Relaxed structures from a DFT study of these cases:
- a Si dangling bond (backed by one Ge, one O and one Si) with added SH near the interface of HfO2/SiO2 on Si0.75Ge0.25(001) strained to Si
- a Si dangling bond (backed by one Ge, one O and one Si) near the interface of HfO2/SiO2 on Si0.75Ge0.25(001) strained to Si

They can include metastable forms and reference structures, such as a clean host or a free molecule. Learned potentials proposed many of the starting structures, and made any amorphous part.

A periodic cell (Ge22H4Hf33O130SSi100), relaxed in HSE06:
290
Lattice="10.8885 0 0 0 10.8885 0 1.0626 -0.3853 38.1647" pbc="T T T"
O 2.847 2.743 0.102
Si 4.048 3.842 0.238
O 8.318 8.119 0.153
Si 9.479 9.254 0.215
Si 1.599 1.728 0.337
Si 2 7.05 0.298
Si 4.07 9.376 0.288
Si 7.207 6.97 0.413
Si 7.497 1.786 0.503
Si 9.133 3.548 0.504
Si 0.247 8.122 1.508
Ge 2.828 0.039 1.553
Si 8.513 0.033 1.641
Si 5.675 2.758 1.623
Si 3.068 5.492 1.638
Ge 5.585 8.164 1.637
Ge 8.3 5.372 1.743
Ge 0.064 2.732 1.769
Si 4.296 1.356 2.945
Ge 1.556 4.193 2.992
Si 9.812 6.77 2.962
Si 1.52 9.502 2.977
Ge 7.019 9.596 2.972
Si 6.914 4.073 3.143
Si 4.335 6.784 3.113
Si 9.765 1.27 3.179
Ge 8.403 8.138 4.343
Si 5.613 0.021 4.372
Ge 2.929 2.718 4.353
Si 8.347 2.693 4.425
Si 0.2 5.483 4.429
Si 2.913 8.179 4.368
Si 5.648 5.453 4.518
Si 0.258 10.822 4.472
Si 6.976 1.346 5.746
Si 1.567 6.827 5.743
Si 1.589 1.347 5.799
Si 4.255 4.084 5.78
Si 9.736 4.074 5.773
Si 7.043 6.811 5.821
Si 4.287 9.528 5.764
Si 9.74 9.496 5.77
Ge 8.353 -0.02 7.127
Ge 5.609 2.693 7.133
Si 2.968 0.022 7.156
Si 0.21 2.711 7.151
Ge 2.902 5.459 7.154
Si 8.413 5.451 7.16
Ge 11.068 8.115 7.155
Si 5.658 8.176 7.158
Si 9.738 1.345 8.511
Si 1.542 4.08 8.541
Ge 6.999 4.095 8.521
Si 4.316 6.799 8.53
Ge 1.574 9.532 8.517
Si 4.293 1.349 8.579
Si 9.725 6.773 8.591
Si 7.008 9.515 8.556
Si 5.687 0.006 9.926
Si 11.037 -0.041 9.875
Ge 8.354 2.672 9.93
Si 2.951 2.772 9.892
Si 5.632 5.446 9.917
Si 11.097 5.422 9.94
Ge 2.964 8.153 9.945
Si 8.363 8.161 9.93
Si 1.56 1.338 11.086
Si 4.318 4.102 11.339
Si 9.698 4.084 11.263
Si 1.564 6.781 11.315
Si 6.978 6.804 11.258
Si 4.374 9.537 11.283
Si 9.705 9.518 11.336
Si 6.999 1.319 11.386
Ge 2.952 0.077 12.503
Ge 11.038 2.576 12.478
Si 5.664 2.719 12.746
Ge 8.318 5.448 12.661
Si 2.993 5.524 12.688
Ge 5.686 8.158 12.732
Si 11.097 8.151 12.67
Si 8.34 -0.052 12.777
Ge 1.576 3.979 13.766
Si 1.64 9.562 13.879
Si 9.72 6.818 14.042
Si 4.295 1.315 14.054
Si 9.76 1.292 14.051
Si 6.986 4.089 14.151
Si 4.231 6.917 14.191
Ge 7.05 9.488 14.321
Si 10.938 5.145 15.07
Si 2.634 2.466 15.208
Si 0.534 0.15 15.286
Si 8.725 2.96 15.307
Si 5.839 5.748 15.437
Si 3.276 8.802 15.364
Si 5.086 10.414 15.367
Si 8.258 7.802 15.621
O 1.562 1.346 15.704
O 9.861 4.082 15.754
O 7.063 6.729 15.889
H 2.468 5.366 16.144
S 1.45 6.231 16.261
O 3.019 3.271 16.567
O 8.189 2.203 16.652
O 11.179 10.259 16.711
H 5.344 -0.032 16.767
O 5.107 5.386 16.852
O 2.577 8.856 16.88
O 8.915 8.052 17.108
Si 1.28 9.414 17.701
O 6.464 3.535 18.029
Si 7.856 2.716 18.148
Si 2.575 3.347 18.124
O 10.042 5.909 18.174
O 1.049 3.913 18.275
Si 5.305 4.633 18.262
Si 9.807 7.501 18.357
O 11.23 8.267 18.359
O 9.207 3.483 18.644
O 2.695 1.877 18.75
O 3.814 4.201 18.761
Si 10.496 4.483 18.817
O 1.885 10.283 18.917
O 7.453 1.504 19.113
O 5.931 5.551 19.44
Si 2.048 0.78 19.725
O 9.03 7.757 19.786
O 0.566 1.341 20.094
O 6.665 10.085 20.135
Si 7.529 0.558 20.407
O 10.701 4.725 20.388
O 9.126 0.284 20.596
Si 6.36 5.193 20.963
O 2.921 0.598 21.061
Si 10.375 1.059 21.234
O 7.801 4.546 21.257
Si 9.189 7.996 21.383
Hf 5.983 8.81 21.455
O 5.253 4.174 21.599
O 6.351 6.67 21.653
O 7.066 1.214 21.799
O 3.229 5.777 21.837
O 10.34 8.961 21.783
Hf 9.693 4.476 21.997
O 10.004 2.429 22.088
O 4.138 8.246 22.052
O 9.304 6.585 22.231
O 7.836 8.561 22.193
O 1.542 7.724 22.317
O 2.832 3.166 22.352
Si 3.867 4.387 22.366
O 11.02 0.294 22.509
Si 3 7.207 22.538
O 5.405 10.269 22.74
Hf 3.121 1.053 22.97
O 11.261 4.823 23.318
Hf 0.682 9.252 23.298
Hf 7.56 6.644 23.481
O 2.578 9.971 23.458
Hf 6.565 0.86 23.69
O 4.883 1.956 23.744
O 1.561 1.836 23.896
O 3.823 4.622 24.018
O 6.453 5.022 23.988
Hf 10.416 1.556 24.128
O 8.837 4.876 24.109
O 8.385 1.994 24.176
O 3.333 7.227 24.21
O 5.866 7.618 24.206
Hf 1.826 3.846 24.345
Hf 4.431 9.203 24.285
O 11.444 7.84 24.826
Hf 10.408 6.045 24.894
O 8.707 7.446 24.944
O 10.623 10.619 24.902
O 6.204 10.166 25.057
O 3.696 0.352 25.228
Hf 7.482 3.62 25.18
Hf 5.029 5.932 25.155
O 10.986 3.083 25.429
O 1.359 5.499 25.624
O 6.558 1.686 25.699
Hf 4.526 2.202 25.881
O 2.7 3.018 26.057
O 5.571 4.021 26.096
Hf 2.142 7.328 26.172
O 3.696 8.788 26.186
O 6.683 6.275 26.495
O 3.74 6.038 26.672
O 8.594 9.771 26.685
O 9.769 6.003 26.77
Hf 6.81 -0.24 26.918
Hf 8.285 7.586 26.945
O 1.443 0.78 27.019
O 1.268 9.127 27.037
Hf 10.512 10.431 26.954
O 7.972 3.759 27.075
Hf 3.006 10.479 27.074
O 9.916 1.46 27.203
Hf 0.924 2.717 27.323
O 4.68 0.898 27.512
O 6.492 8.825 27.724
Hf 6.497 4.921 28.061
O 1.93 6.908 28.231
O 9.962 7.938 28.184
O 7.25 1.141 28.347
O 10.372 3.917 28.365
Hf 8.86 2.501 28.542
O 2.229 3.79 28.482
O 4.897 3.676 28.626
Hf 3.363 5.474 28.653
O 8.01 6.177 28.71
Hf 9.942 5.861 28.908
O 5.204 6.397 29.009
O 2.759 9.722 29.035
O 10.61 10.331 29.033
Hf 0.819 8.512 29.139
Hf 5.586 1.882 29.366
O 0.912 1.87 29.52
O 7.286 3.466 29.573
Hf 5.759 8.334 29.553
O 5.395 10.483 29.811
O 3.721 1.507 30.06
O 11.053 6.936 30.273
O 9.257 1.871 30.429
Hf 2.349 2.971 30.362
O 2.887 5.104 30.537
O 7.369 8.212 30.537
Hf 10.884 0.486 30.744
Hf 3.6 10.365 30.684
O 9.533 4.644 30.919
O 0.892 9.355 31.046
O 4.403 8.48 31.057
O 5.847 2.491 31.407
Hf 7.921 3.236 31.561
O 1.938 0.841 31.761
O 1.057 3.683 31.823
Si 10.576 4.488 32.13
Si 7.706 8.405 32.101
O 3.503 3.383 32.222
O 7.066 4.918 32.245
Hf 11.153 7.859 32.303
O 9.872 0.093 32.436
O 2.391 7.209 32.421
O 9.165 7.843 32.36
O 7.459 9.949 32.48
Hf 2.509 5.183 32.616
Si 4.821 2.593 32.674
O 7.808 1.701 32.796
O 11.234 5.805 32.776
O 6.502 7.587 32.917
O 3.207 9.834 32.861
O 4.242 1.114 33.038
Si 8.405 0.242 33.085
Si 2.736 0.468 33.149
O 4.727 5.949 33.103
Hf 4.049 7.948 33.123
O 9.771 3.574 33.237
Si 6.374 5.937 33.252
O 5.421 3.301 34.014
O 11.181 8.703 34.099
O 1.913 0.774 34.465
O 2.438 5.19 34.576
O 8.26 0.053 34.707
O 7.183 5.837 34.664
Si 9.98 3.416 34.896
O 3.416 7.598 34.979
O 11.506 2.87 35.24
O 8.795 2.481 35.428
O 9.624 4.89 35.437
O 9.261 7.445 35.411
O 3.482 2.515 35.495
Si 5.106 2.772 35.539
Si 10.755 8.119 35.53
Si 1.951 1.94 35.599
Si 8.483 6.043 35.626
Si 2.441 6.435 35.599
Si 7.803 1.222 35.719
O 6.193 1.549 35.661
O 11.825 6.964 35.883
O 5.44 3.755 36.797
O 10.811 9.183 36.785
O 1.865 1.237 37.052
O 2.844 5.856 37.067
O 7.864 5.971 37.122
O 8.11 0.759 37.224
H 5.786 9.564 37.248
H 10.686 3.596 37.348
O 4.014 7.901 37.982
